Relaxed point defects in In2PSb (P-4m2)

Each is one defect in a periodic cell, named by the atoms that it adds and removes. Nearby atoms may have rearranged, and its site needn't be the most stable one. Unless it was free, the lattice is the bulk crystal's, which may come from another functional.

One P vacancy (In24P11Sb12, charge +3), relaxed in r2SCAN:
47
Lattice="-4.3996 -8.7992 -6.2488 4.3996 -8.7992 6.2488 -8.7992 4.3996 6.2488" pbc="T T T"
Sb -6.723 -6.619 -3.108
In -2.279 -13.156 -1.36
In -6.516 -8.812 -1.384
In -2.251 -8.804 -1.384
In -6.491 -4.392 -1.397
In -2.174 -4.432 -1.383
P -0.042 -13.074 -0.045
P -8.723 -8.846 0.005
P -4.383 -8.795 0.034
P -4.337 -4.438 0.002
P -8.616 -4.399 0.093
In -4.408 -10.983 1.421
In -0.035 -10.92 1.396
In -8.714 -6.671 1.383
In 0.002 -6.687 1.382
In -4.372 -6.605 1.432
In -4.435 -2.248 1.359
In -8.759 -2.141 1.399
In -0.043 -14.768 1.795
In 0.031 -2.855 1.771
Sb -2.212 -10.997 3.138
Sb -10.901 -6.583 3.12
Sb -6.569 -6.609 3.135
Sb -2.176 -6.597 3.124
Sb -10.947 -2.225 3.12
Sb -6.584 -2.207 3.122
Sb -2.253 -2.167 3.097
Sb -6.619 -10.94 3.153
In -5.897 -13.207 4.486
In 1.521 -8.778 4.454
In -2.354 -8.787 4.821
In -6.623 -4.405 4.81
In -2.246 -4.388 4.813
In -6.598 -8.757 4.887
In -6.485 -0.052 4.857
P -8.813 -4.406 6.198
P -4.428 -4.391 6.212
P -0.069 -4.363 6.245
P -8.741 -0.147 6.175
P -0.189 -8.807 6.277
P -4.453 -8.748 6.301
In -0.074 -6.57 7.583
In -4.417 -6.515 7.639
In -4.377 -2.258 7.63
Sb -6.603 -6.657 9.363
Sb -2.23 -6.661 9.384
Sb -6.575 -2.112 9.358

One P vacancy (In24P11Sb12, charge -3), relaxed in r2SCAN:
47
Lattice="-4.3996 -8.7992 -6.2488 4.3996 -8.7992 6.2488 -8.7992 4.3996 6.2488" pbc="T T T"
Sb -2.381 -11.004 -3.297
Sb -2.387 -6.601 -3.285
Sb -6.428 -6.603 -3.237
In -2.213 -13.175 -1.516
In -6.616 -8.799 -1.486
In -2.215 -8.81 -1.536
In -2.17 -4.429 -1.521
In -6.547 -4.449 -1.431
P -4.393 -13.205 0.008
P -8.782 -8.801 0.012
P -4.402 -8.814 -0.035
P -8.724 -4.406 0.011
P -4.343 -4.397 -0.019
In -0.033 -15.652 0.78
In -0.037 -1.948 0.788
In -4.448 -11.008 1.433
In 0.036 -10.988 1.408
In -8.818 -6.581 1.445
In -4.364 -6.603 1.366
In 0.052 -6.622 1.403
In -8.825 -2.229 1.454
In -4.352 -2.212 1.465
Sb -2.023 -2.204 3.028
Sb -2.199 -10.992 3.132
Sb -6.563 -6.601 3.114
Sb -2.183 -6.601 3.137
Sb -6.584 -2.217 3.141
Sb -6.601 -11.138 3.25
Sb 2.174 -10.842 3.239
Sb 2.184 -6.76 3.243
In -6.595 -8.814 4.811
In -2.198 -4.354 4.839
In -6.584 0.022 4.806
In -2.223 -8.8 4.89
In -6.578 -4.412 4.871
In -6.88 -13.178 5.436
In 2.437 -8.81 5.433
P -8.821 -8.727 6.17
P -8.833 -4.411 6.195
P -8.8 -0.07 6.179
P -4.427 -8.783 6.304
P -0.077 -8.781 6.349
P -4.386 -4.387 6.304
In -4.407 -2.169 7.748
In -4.4 -6.599 7.775
In -0.016 -6.577 7.775
Sb -2.205 -6.432 9.535

One P vacancy (In24P11Sb12, charge +1), relaxed in r2SCAN:
47
Lattice="-4.3996 -8.7992 -6.2488 4.3996 -8.7992 6.2488 -8.7992 4.3996 6.2488" pbc="T T T"
Sb -2.455 -10.994 -3.366
Sb -6.705 -6.631 -3.078
In -2.323 -13.187 -1.537
In -2.253 -8.903 -1.483
In -6.596 -8.891 -1.395
In -2.155 -4.474 -1.431
In -6.479 -4.405 -1.365
P -0.045 -8.74 -0.059
P -8.784 -8.831 0.036
P -4.401 -8.816 -0.004
P -4.321 -4.418 0.033
P 0.002 -4.404 0.021
P -8.637 -4.408 0.1
In -0.283 -1.939 0.981
In -4.403 -10.997 1.41
In -0.025 -10.87 1.393
In -4.403 -6.621 1.405
In -8.791 -2.136 1.396
In -8.854 -6.654 1.468
In 0.022 -6.611 1.479
In -4.424 -2.215 1.478
In -0.103 -14.77 1.67
Sb -6.623 -10.963 3.144
Sb -2.202 -11.025 3.136
Sb -6.614 -6.609 3.126
Sb -2.214 -6.624 3.147
Sb -11.026 -2.257 3.054
Sb -2.164 -2.241 3.098
Sb 2.155 -11.021 3.15
Sb -6.636 -2.211 3.157
Sb 2.226 -6.792 3.301
In -5.945 -13.244 4.505
In -2.164 -8.825 4.84
In -6.611 -4.417 4.845
In -2.218 -4.418 4.845
In -6.548 -8.77 4.871
In -6.59 -0.051 4.907
In 2.426 -9.054 5.181
P -8.859 -8.62 6.112
P 0.027 -8.86 6.261
P -4.365 -8.757 6.263
P -4.416 -4.385 6.256
P -0.027 -4.4 6.252
In -0.023 -6.636 7.578
In -4.463 -6.558 7.676
In -4.475 -2.225 7.696
Sb -2.213 -6.7 9.358

One P vacancy (In24P11Sb12, charge -1), relaxed in r2SCAN:
47
Lattice="-4.3996 -8.7992 -6.2488 4.3996 -8.7992 6.2488 -8.7992 4.3996 6.2488" pbc="T T T"
Sb -2.439 -6.611 -3.351
Sb -6.622 -6.567 -3.107
In -2.244 -4.377 -1.559
In -6.601 -8.842 -1.478
In -2.231 -8.754 -1.487
In -2.2 -13.136 -1.437
In -6.594 -4.375 -1.393
P -4.405 -13.182 -0.003
P -0.015 -13.133 0.013
P -4.424 -8.851 -0.001
P -4.377 -4.408 -0.031
P -8.754 -4.449 0.051
In -0.356 -15.542 1.029
In 0.307 -2.06 0.995
In 0.003 -6.565 1.344
In -8.707 -6.644 1.44
In -4.385 -6.62 1.36
In -8.835 -2.244 1.446
In -4.338 -2.193 1.386
In -4.479 -11.048 1.497
In 0.023 -10.908 1.486
Sb -1.971 -2.138 2.887
Sb -10.973 -6.584 3.075
Sb -2.191 -6.575 3.094
Sb 2.154 -6.571 3.12
Sb -6.56 -2.306 3.092
Sb -2.224 -10.949 3.162
Sb -6.524 -6.7 3.163
Sb 2.23 -10.736 3.307
Sb -6.658 -11.256 3.379
In -2.154 -4.319 4.75
In -6.552 -0.1 4.777
In -6.603 -8.899 4.884
In -2.244 -8.736 4.878
In -6.554 -4.464 4.858
In -6.794 -13.532 5.29
In 2.349 -8.45 5.251
P -8.812 -0.027 6.093
P -8.81 -4.378 6.19
P -4.424 -8.792 6.323
P -0.059 -8.755 6.288
P -4.342 -4.376 6.253
P -4.359 -0.056 6.254
In -4.418 -6.575 7.726
In -0.049 -6.57 7.698
In -4.363 -2.206 7.745
Sb -2.201 -6.618 9.426

One P vacancy (In24P11Sb12, charge -2, atomic moments summing to 0.5 μB), loosely relaxed in r2SCAN:
47
Lattice="-4.3996 -8.7992 -6.2488 4.3996 -8.7992 6.2488 -8.7992 4.3996 6.2488" pbc="T T T"
Sb -2.338 -11.012 -3.286
Sb -2.356 -6.613 -3.293
Sb -6.462 -6.611 -3.232
In -2.231 -13.192 -1.501
In -6.617 -8.809 -1.484
In -2.223 -8.815 -1.527
In -2.2 -4.41 -1.529
In -6.539 -4.435 -1.44
P -8.772 -8.81 0.017
P -4.411 -8.822 -0.032
P -8.704 -4.418 0.014
P -4.351 -4.401 -0.022
In -0.047 -15.643 0.87
In 0.001 -1.961 0.867
In -4.449 -11.016 1.438
In 0.016 -10.986 1.418
In -8.788 -6.591 1.442
In -4.377 -6.609 1.361
In 0.023 -6.612 1.393
In -8.794 -2.238 1.444
In -4.366 -2.201 1.44
Sb -2.042 -2.194 3
Sb -2.209 -10.98 3.136
Sb -6.559 -6.611 3.129
Sb -2.197 -6.599 3.123
Sb -6.574 -2.22 3.148
Sb 2.178 -10.829 3.23
Sb 2.171 -6.743 3.21
Sb -6.604 -11.144 3.273
In -6.582 -8.821 4.83
In -2.19 -4.36 4.817
In -6.568 0.016 4.807
In -2.236 -8.785 4.889
In -6.572 -4.414 4.874
In -6.843 -13.204 5.425
In 2.406 -8.767 5.397
P -8.808 -0.042 6.148
P -8.823 -8.756 6.165
P -8.835 -4.411 6.189
P -4.425 -8.781 6.321
P -0.093 -8.769 6.334
P -4.374 -4.382 6.293
P -0.004 -4.402 6.252
In -4.394 -2.18 7.748
In -4.386 -6.584 7.766
In -0.029 -6.572 7.759
Sb -2.201 -6.438 9.54

One P vacancy (In24P11Sb12, charge -4, atomic moments summing to 0.6 μB), relaxed in r2SCAN:
47
Lattice="-4.3996 -8.7992 -6.2488 4.3996 -8.7992 6.2488 -8.7992 4.3996 6.2488" pbc="T T T"
Sb -2.392 -10.994 -3.259
Sb -2.399 -6.599 -3.262
Sb -6.424 -6.595 -3.211
In -2.196 -13.186 -1.512
In -6.618 -8.783 -1.46
In -2.206 -8.797 -1.517
In -2.153 -4.421 -1.514
In -6.565 -4.452 -1.403
P -4.383 -13.216 0.009
P -8.795 -8.785 0.016
P -4.396 -8.799 -0.02
P -8.754 -4.402 0.002
P -4.34 -4.39 -0.015
In -0.034 -15.7 0.807
In -0.034 -1.904 0.821
In -4.432 -11.006 1.423
In 0.053 -10.999 1.388
In -8.845 -6.565 1.449
In -4.359 -6.59 1.381
In 0.07 -6.609 1.39
In -8.849 -2.235 1.452
In -4.34 -2.203 1.468
Sb -2.182 -11.006 3.128
Sb -6.574 -6.602 3.114
Sb -2.165 -6.601 3.141
Sb -6.59 -2.202 3.134
Sb -2.02 -2.193 3.059
Sb -6.598 -11.147 3.213
Sb 2.174 -10.841 3.226
Sb 2.191 -6.765 3.225
In -6.62 -8.835 4.802
In -2.198 -4.35 4.85
In -6.601 0.038 4.813
In -2.221 -8.812 4.891
In -6.586 -4.403 4.863
In -6.927 -13.183 5.386
In 2.491 -8.807 5.397
P -8.818 -8.752 6.194
P -8.822 -4.404 6.206
P -8.795 -0.051 6.207
P -4.44 -8.803 6.284
P -0.054 -8.797 6.317
P -4.397 -4.397 6.294
In -4.41 -2.171 7.726
In -4.414 -6.616 7.752
In -0.003 -6.606 7.766
Sb -2.207 -6.44 9.496

One Sb vacancy (In24P12Sb11, charge +3), relaxed in r2SCAN:
47
Lattice="-4.3996 -8.7992 -6.2488 4.3996 -8.7992 6.2488 -8.7992 4.3996 6.2488" pbc="T T T"
Sb -6.455 -6.622 -3.095
In -2.24 -13.139 -1.493
In -6.557 -4.375 -1.463
In -6.615 -8.834 -1.391
In -2.188 -9.096 -1.088
In -2.22 -4.08 -1.065
P -8.803 -4.436 -0.084
P -4.37 -13.193 -0.01
P -4.433 -8.786 0.05
P 0.045 -8.802 0.081
P -4.46 -4.391 0.086
P 0.026 -4.374 0.082
In -0.278 -15.397 1.048
In -8.526 -2.208 1.1
In -0.006 -11.055 1.442
In -4.405 -11.035 1.426
In -8.764 -6.601 1.364
In -4.395 -6.604 1.467
In -0.008 -6.589 1.469
In -4.518 -2.155 1.487
In -0.086 -2.136 1.468
Sb -6.622 -10.998 3.086
Sb -2.197 -10.969 3.126
Sb -6.621 -6.593 3.113
Sb -2.202 -6.564 3.149
Sb -10.995 -6.478 3.051
Sb -6.766 -2.202 3.225
Sb -2.284 -2.217 3.163
In -6.6 -13.198 4.75
In 2.155 -8.875 4.77
In -6.586 -8.811 4.765
In -2.148 -8.764 4.82
In -6.595 -4.458 4.864
In -2.197 -4.403 4.89
In -6.619 0.066 4.851
P -8.793 -8.751 6.15
P -4.399 -8.771 6.186
P -4.422 0.004 6.241
P 0.016 -8.817 6.255
P -4.409 -4.407 6.259
In -4.294 -6.603 7.635
In 0.123 -6.6 7.621
In -4.417 -2.199 7.625
Sb -6.541 -6.73 9.302
Sb -2.095 -6.606 9.332
Sb -6.583 -2.209 9.374
P -4.398 -4.453 12.404

One Sb vacancy (In24P12Sb11, charge -3), relaxed in r2SCAN:
47
Lattice="-4.3996 -8.7992 -6.2488 4.3996 -8.7992 6.2488 -8.7992 4.3996 6.2488" pbc="T T T"
P -4.38 -8.689 -6.146
Sb -6.387 -6.6 -3.208
Sb -2.295 -10.762 -3.091
In -1.894 -8.113 -1.729
In -2.478 -5.046 -1.663
In -2.14 -13.058 -1.416
In -6.564 -8.77 -1.437
In -6.681 -4.462 -1.406
P -4.283 -8.71 -0.151
P -0.101 -4.434 -0.117
P -4.367 -13.158 -0.016
P -8.868 -4.491 -0.001
P -4.489 -4.394 -0.006
In -4.34 -10.888 1.328
In -0.034 -2.22 1.307
In 0.108 -10.908 1.421
In -8.909 -6.67 1.409
In -4.461 -6.601 1.371
In 0.053 -6.54 1.406
In -4.512 -2.195 1.416
In 0.638 -15.143 1.707
In -9.464 -2.507 1.726
Sb -6.817 -2.204 3.029
Sb -6.538 -10.98 3.122
Sb -2.168 -11.012 3.116
Sb -6.645 -6.596 3.118
Sb -2.218 -6.648 3.114
Sb -2.247 -2.21 3.096
Sb 2.252 -11.207 3.242
Sb 2.231 -6.574 3.175
In -6.655 -13.231 4.843
In -2.178 -4.423 4.818
In -6.546 -4.343 4.816
In -6.64 -0.055 4.812
In 2.255 -8.861 4.888
In -6.582 -8.764 4.877
In -2.283 -8.847 4.902
P -0.008 -8.787 6.242
P -4.404 -0.06 6.218
P -8.773 -8.709 6.282
P -4.361 -4.45 6.262
P -8.706 -4.326 6.257
P -4.462 -8.953 6.381
In -4.408 -6.691 7.658
In 0.116 -6.573 7.661
In -4.369 -2.237 7.67
Sb -2.147 -6.614 9.338

One Sb vacancy (In24P12Sb11, charge +1), relaxed in r2SCAN:
47
Lattice="-4.3996 -8.7992 -6.2488 4.3996 -8.7992 6.2488 -8.7992 4.3996 6.2488" pbc="T T T"
Sb -6.491 -6.628 -3.101
Sb -2.244 -10.613 -3.043
In -2.228 -13.012 -1.475
In -2.196 -8.158 -1.371
In -2.181 -5.019 -1.369
In -6.53 -4.39 -1.427
In -6.619 -8.816 -1.337
P -8.799 -4.444 -0.061
P -4.386 -13.174 -0.02
P -8.839 -8.779 0.041
P -4.401 -8.727 0.005
P -4.389 -4.442 0.021
P 0.004 -4.411 0.047
P -0.018 -8.758 0.064
In -0.277 -15.417 1.057
In -8.521 -2.207 1.131
In -4.346 -10.959 1.355
In 0.05 -10.988 1.446
In -4.43 -2.226 1.409
In -8.879 -6.585 1.461
In -4.48 -6.59 1.473
In 0.076 -6.579 1.486
In -0.026 -2.208 1.47
Sb -6.565 -10.993 3.059
Sb -2.181 -10.994 3.118
Sb -2.21 -6.567 3.12
Sb 2.224 -11.378 3.188
Sb -6.668 -6.572 3.166
Sb 2.239 -6.599 3.233
Sb -6.669 -2.212 3.186
Sb -2.257 -2.197 3.176
In -6.576 -13.203 4.736
In 2.179 -8.995 4.773
In -6.597 -8.82 4.776
In -2.158 -8.773 4.799
In -6.647 -4.419 4.922
In -2.236 -4.412 4.878
In -6.631 0.036 4.875
P -4.404 -8.774 6.196
P 0.02 -8.832 6.239
P -8.792 -8.743 6.185
P -4.434 -4.411 6.297
In 0.1 -6.597 7.601
In -4.406 -6.615 7.697
In -4.429 -2.198 7.674
Sb -2.123 -6.63 9.324
P -4.376 -4.484 12.411

One Sb vacancy (In24P12Sb11, charge -1), relaxed in r2SCAN:
47
Lattice="-4.3996 -8.7992 -6.2488 4.3996 -8.7992 6.2488 -8.7992 4.3996 6.2488" pbc="T T T"
Sb -6.19 -6.601 -3.233
Sb -2.255 -10.668 -3.014
In -2.141 -13.05 -1.402
In -6.603 -8.738 -1.433
In -6.588 -4.455 -1.436
In -2.195 -8.164 -1.348
In -2.185 -5.007 -1.34
P -8.843 -4.429 -0.075
P -4.356 -13.174 -0.013
P -4.421 -8.744 0.006
P -4.421 -4.426 0.013
P 0.01 -8.763 0.066
P 0.021 -4.42 0.057
In 0.667 -15.418 1.331
In -9.456 -2.225 1.313
In -4.347 -10.962 1.393
In 0.1 -11.004 1.441
In -8.943 -6.577 1.377
In -4.609 -2.227 1.433
In -4.484 -6.585 1.454
In 0.079 -6.59 1.498
In -0.05 -2.204 1.458
Sb -7.016 -2.206 3.019
Sb -6.574 -10.99 3.1
Sb -2.149 -11.007 3.13
Sb -2.219 -6.602 3.137
Sb -6.712 -6.537 3.098
Sb -2.342 -2.195 3.141
Sb 2.265 -6.597 3.227
In -6.607 -13.285 4.735
In -6.595 -8.733 4.771
In -6.657 -4.332 4.831
In -6.66 -0.027 4.779
In 2.236 -8.949 4.854
In -2.196 -8.81 4.86
In -2.21 -4.402 4.863
P -8.731 -8.773 6.248
P -4.435 -8.808 6.22
P -4.44 -4.394 6.249
P -4.45 0.014 6.205
P -8.742 4.35 6.237
P 0.026 -8.828 6.26
In -4.396 -6.627 7.64
In 0.253 -6.595 7.628
In -4.397 -2.177 7.642
Sb -2.064 -6.648 9.247
Sb -6.522 -6.924 9.477

One Sb vacancy (In24P12Sb11, charge -2, atomic moments summing to 0.6 μB), relaxed in r2SCAN:
47
Lattice="-4.3996 -8.7992 -6.2488 4.3996 -8.7992 6.2488 -8.7992 4.3996 6.2488" pbc="T T T"
Sb -6.283 -6.609 -3.223
Sb -2.261 -10.664 -3.043
In -2.145 -13.039 -1.418
In -6.603 -8.745 -1.427
In -2.139 -8.126 -1.446
In -2.226 -5.014 -1.388
In -6.623 -4.467 -1.426
P -4.36 -13.172 -0.016
P -4.384 -8.731 -0.036
P -13.168 -4.419 -0.005
P -8.847 -4.424 -0.046
P -4.439 -4.418 0.004
In 0.085 -10.981 1.41
In -4.346 -10.943 1.376
In -8.923 -6.579 1.384
In -4.478 -6.586 1.434
In -4.558 -2.218 1.43
In -0.033 -2.2 1.407
In 0.632 -15.38 1.454
In 0.075 -6.579 1.469
In -9.466 -2.275 1.476
Sb -6.921 -2.2 3.019
Sb -6.565 -10.989 3.109
Sb -2.153 -11.014 3.124
Sb -6.69 -6.555 3.112
Sb -2.215 -6.611 3.126
Sb -2.293 -2.195 3.128
Sb 2.256 -11.316 3.205
Sb 2.25 -6.599 3.212
In -6.614 -13.273 4.77
In 2.237 -8.954 4.844
In -6.6 -8.746 4.813
In -2.198 -4.404 4.849
In -6.619 -4.326 4.824
In -6.63 -0.042 4.789
In -2.226 -8.823 4.863
P 0.017 -8.823 6.238
P -4.434 -0.001 6.227
P -4.439 -8.85 6.262
P -8.763 -8.761 6.251
P -4.411 -4.41 6.255
P -8.768 -4.346 6.286
P -8.788 -0.02 6.262
In -4.397 -6.65 7.635
In 0.199 -6.599 7.636
In -4.392 -2.197 7.657
Sb -2.099 -6.641 9.275

One In vacancy (In23P12Sb12, charge -3), loosely relaxed in r2SCAN:
47
Lattice="-4.3996 -8.7992 -6.2488 4.3996 -8.7992 6.2488 -8.7992 4.3996 6.2488" pbc="T T T"
P -4.403 -8.778 -6.092
Sb -2.68 -6.61 -3.4
Sb -6.153 -6.599 -3.324
Sb -2.243 -11.016 -3.112
In -2.212 -4.553 -1.553
In -6.612 -8.666 -1.497
In -2.21 -8.657 -1.539
In -6.64 -4.54 -1.487
In -2.098 -13.159 -1.32
P -4.373 -13.204 0.04
P -4.401 -8.794 -0.029
P -8.818 -4.407 -0.008
P -4.404 -4.414 -0.048
P 0.01 -13.214 0.156
In 0.011 -10.958 1.336
In -0.027 -2.239 1.336
In -4.382 -10.974 1.423
In -8.84 -6.59 1.412
In -4.399 -6.597 1.379
In 0.035 -6.598 1.424
In -4.405 -2.228 1.384
In -8.995 -2.215 1.49
Sb -2.168 -11.008 3.144
Sb 2.194 -10.988 3.135
Sb -6.602 -6.618 3.12
Sb -2.196 -6.603 3.137
Sb -6.652 -2.203 3.079
Sb -2.211 -2.194 3.141
Sb -6.589 -10.998 3.175
Sb 2.221 -6.591 3.185
In -6.591 -4.388 4.819
In -6.602 -0.008 4.815
In -6.702 -13.232 4.921
In -6.692 -8.777 4.92
In -2.197 -8.815 4.875
In 2.3 -8.834 4.918
In -2.172 -4.39 4.867
P -8.809 -4.342 6.203
P -8.822 -0.058 6.2
P -4.396 0.004 6.233
P -4.412 -8.805 6.264
P 0.021 -8.795 6.27
P -4.393 -4.399 6.262
In -4.387 -6.616 7.682
In -4.385 -2.187 7.682
In 0.192 -6.608 7.776
Sb -2.138 -6.584 9.367

One In vacancy (In23P12Sb12, charge -2, atomic moments summing to 0.5 μB), loosely relaxed in r2SCAN:
47
Lattice="-4.3996 -8.7992 -6.2488 4.3996 -8.7992 6.2488 -8.7992 4.3996 6.2488" pbc="T T T"
P -4.395 -8.794 -6.097
Sb -6.075 -6.601 -3.251
Sb -2.757 -6.617 -3.326
Sb -2.264 -11.027 -3.139
In -6.571 -8.717 -1.459
In -2.262 -8.724 -1.507
In -6.587 -4.485 -1.451
In -2.258 -4.5 -1.525
In -2.076 -13.16 -1.342
P -4.34 -13.191 0.029
P -4.402 -8.812 0.024
P -8.827 -4.417 -0.038
P -4.402 -4.402 0.01
P 0.014 -13.212 0.157
In 0.027 -10.95 1.32
In -0.059 -2.259 1.317
In -8.85 -6.589 1.401
In -4.398 -6.601 1.416
In 0.027 -6.6 1.416
In -9.052 -2.214 1.398
In -4.455 -2.209 1.421
In -4.371 -10.994 1.464
Sb -6.622 -6.61 3.115
Sb -6.745 -2.204 3.083
Sb -2.231 -2.206 3.144
Sb -6.596 -10.997 3.178
Sb -2.133 -10.994 3.152
Sb -2.185 -6.601 3.15
Sb 2.223 -6.59 3.164
In -6.606 -4.392 4.823
In -6.612 -0.001 4.806
In -6.713 -13.242 4.895
In -6.705 -8.766 4.904
In -2.188 -8.808 4.884
In 2.32 -8.83 4.898
In -2.169 -4.395 4.878
P -8.834 -4.34 6.188
P -8.841 -0.067 6.178
P -4.397 0.013 6.211
P -4.423 -8.791 6.253
P 0.049 -8.803 6.268
P -4.396 -4.394 6.257
In -4.341 -6.607 7.678
In 0.257 -6.602 7.692
In -4.378 -2.177 7.668
Sb -2.054 -6.587 9.345
Sb -6.573 -6.582 9.363

One interstitial P atom (In24P13Sb12, charge +1), loosely relaxed in r2SCAN:
49
Lattice="-4.3996 -8.7992 -6.2488 4.3996 -8.7992 6.2488 -8.7992 4.3996 6.2488" pbc="T T T"
Sb -6.603 -6.592 -3.192
In -2.272 -13.086 -1.467
In -6.497 -8.795 -1.453
In -2.22 -8.75 -1.473
In -6.38 -4.4 -1.466
In -2.084 -4.4 -1.431
P -0.611 -0.709 -0.143
P -4.432 -13.157 -0.011
P -8.676 -8.813 0.014
P -4.353 -8.769 -0.012
P -4.25 -4.396 -0.029
P -8.433 -4.38 0.073
In -0.045 -14.857 1.405
In -4.367 -10.967 1.385
In -0.04 -10.83 1.396
In 0.054 -6.698 1.437
In -8.679 -6.613 1.405
In -4.328 -6.567 1.389
In 0.006 -2.639 1.43
In -8.741 -2.163 1.424
In -4.406 -2.213 1.374
Sb -10.975 -6.534 3.013
Sb -2.201 -10.956 3.14
Sb -6.507 -6.568 3.13
Sb -2.164 -6.592 3.135
Sb -11.003 -2.153 3.05
Sb -6.55 -2.189 3.139
Sb -2.2 -2.206 3.089
Sb 2.135 -10.95 3.155
Sb -6.529 -10.939 3.176
In -6.034 -13.15 4.796
In 1.717 -8.736 4.82
In -6.584 -4.377 4.843
In -2.227 -4.385 4.838
In -2.397 -8.763 4.855
In -6.604 -8.721 4.872
In -6.454 -0.02 4.86
P -8.855 -8.48 6.136
P -8.807 -4.357 6.18
P -8.694 -0.244 6.174
P -0.291 -8.766 6.332
P -4.483 -8.729 6.343
P -4.398 -4.372 6.268
P -7.971 -12.488 6.39
In -4.432 -6.508 7.73
In -0.089 -6.538 7.674
In -4.331 -2.214 7.695
Sb -6.551 -2.163 9.419
Sb -2.222 -6.555 9.477

One interstitial P atom (In24P13Sb12, charge +3), loosely relaxed in r2SCAN:
49
Lattice="-4.3996 -8.7992 -6.2488 4.3996 -8.7992 6.2488 -8.7992 4.3996 6.2488" pbc="T T T"
P -4.41 -8.798 -6.022
P -4.341 -8.838 -3.726
Sb -2.399 -10.863 -3.266
Sb -6.437 -6.694 -3.174
In -2.324 -13.112 -1.46
In -2.306 -4.541 -1.542
In -6.502 -4.404 -1.452
In -6.665 -8.762 -1.215
In -2.085 -8.84 -1.22
P -4.378 -8.809 0.038
P -8.688 -4.41 -0.027
P -4.36 -4.418 -0.011
P -4.387 -13.174 0.056
P -8.854 -8.8 0.111
In -0.031 -14.951 1.124
In -0.129 -2.698 1.131
In -4.405 -6.584 1.411
In -8.826 -6.536 1.413
In -8.737 -2.219 1.355
In -4.387 -2.2 1.363
In -4.388 -11.006 1.482
In 0.078 -10.927 1.488
In 0.02 -6.685 1.481
Sb -11.095 -2.428 2.966
Sb -2.158 -10.972 3.138
Sb -6.615 -6.562 3.103
Sb -2.218 -6.555 3.139
Sb -6.558 -2.256 3.111
Sb -2.116 -2.054 3.082
Sb -6.593 -11.017 3.211
Sb 2.239 -6.602 3.2
In -6.499 -8.743 4.785
In -2.129 -4.344 4.845
In -6.502 -0.048 4.767
In -2.236 -8.765 4.852
In 2.09 -8.811 4.938
In -6.504 -4.413 4.864
In -6.525 -13.196 4.958
P -8.799 -8.466 6.016
P -8.809 -0.353 5.99
P -4.398 -8.773 6.293
P -0.077 -8.78 6.294
P -8.681 -4.408 6.291
P -4.325 -4.367 6.262
In -4.3 -6.564 7.668
In 0.047 -6.594 7.686
In -4.37 -2.226 7.722
Sb -6.49 -6.605 9.431
Sb -2.135 -6.565 9.448

One interstitial P atom (In24P13Sb12, charge -1), loosely relaxed in r2SCAN:
49
Lattice="-4.3996 -8.7992 -6.2488 4.3996 -8.7992 6.2488 -8.7992 4.3996 6.2488" pbc="T T T"
Sb -2.253 -11.117 -3.037
Sb -6.61 -6.54 -2.985
In -2.131 -4.492 -1.454
In -6.542 -8.807 -1.36
In -2.193 -8.827 -1.449
In -2.324 -13.267 -1.326
In -6.323 -4.292 -1.324
P -0.081 -13.213 0.018
P -4.36 -8.827 0.054
P -4.21 -4.414 0.092
P -0.394 -0.02 0.097
P -9.835 -4.681 0.652
In 0.022 -10.967 1.348
In -8.66 -1.834 1.33
In -8.9 -6.869 1.398
In 0.033 -6.581 1.405
In -0.059 -15.404 1.459
In -4.387 -11.03 1.519
In -4.372 -6.633 1.46
In -4.376 -2.197 1.465
In -0.039 -2.22 1.453
Sb -10.916 -2.249 3.014
Sb -2.097 -10.948 3.109
Sb -6.665 -6.649 3.066
Sb -6.6 -2.237 3.135
Sb 2.15 -11.015 3.162
Sb -2.161 -6.579 3.15
Sb 2.193 -6.637 3.164
Sb -2.197 -2.215 3.202
Sb -6.573 -11.177 3.296
In -6.708 -8.841 4.82
In -6.646 -4.453 4.805
In -2.313 -8.768 4.859
In 1.912 -8.826 4.867
In -2.246 -4.414 4.908
In -6.574 -0.079 4.872
In -7.057 -13.444 4.963
P -4.17 -12.226 5.624
P -4.52 -8.509 6.195
P -8.804 -4.369 6.221
P -4.369 -0.169 6.243
P -0.173 -8.782 6.35
P -4.466 -4.34 6.253
P -8.768 -0.001 6.252
P -0.078 -4.428 6.355
In -4.473 -6.451 7.673
In -0.034 -6.583 7.785
In -4.325 -2.246 7.76
Sb -2.297 -6.689 9.387

One interstitial P atom (In24P13Sb12, charge -3), loosely relaxed in r2SCAN:
49
Lattice="-4.3996 -8.7992 -6.2488 4.3996 -8.7992 6.2488 -8.7992 4.3996 6.2488" pbc="T T T"
Sb -6.34 -6.76 -3.396
Sb -2.642 -6.283 -2.649
In -2.283 -13.042 -1.609
In -6.16 -4.66 -1.574
In -6.526 -8.805 -1.443
In -2.11 -8.637 -1.362
In -1.885 -4.251 -1.068
P -0.12 -13.254 -0.149
P -8.182 -4.552 -0.144
P -8.701 -8.837 0.017
P -4.359 -8.795 0.021
P 0.035 -8.879 0.086
P -4.215 -4.294 0.101
In 0.007 -15.711 0.819
P -10.934 -3.542 1.015
In -8.686 -6.556 1.274
In -0.052 -11.167 1.379
In -4.426 -11.003 1.393
In 0.052 -6.654 1.447
In -4.369 -6.557 1.391
In -0.071 -1.997 1.372
In -4.627 -2.179 1.495
In -9.255 -1.869 1.7
Sb -10.971 -6.345 2.996
Sb -2.223 -11.117 3.141
Sb 2.112 -11.132 3.106
Sb -6.581 -6.605 3.134
Sb -2.29 -2.222 3.115
Sb -6.565 -11.059 3.163
Sb -2.195 -6.685 3.154
Sb 2.205 -6.642 3.186
Sb -6.849 -2.167 3.183
In 1.793 -8.947 4.786
In -6.652 -8.807 4.838
In -2.206 -4.423 4.823
In -6.117 -13.199 4.941
In -2.407 -8.904 4.886
In -6.638 -4.404 4.858
In -6.507 0.018 4.893
P -4.408 -4.354 6.238
P -0.009 -4.392 6.213
P -0.259 -8.814 6.296
P -4.539 -8.659 6.352
P -8.542 0.057 6.499
In 0.023 -6.597 7.683
In -4.425 -6.453 7.748
In -4.374 -2.213 7.695
Sb -2.162 -6.548 9.434
P -4.72 -4.714 11.989
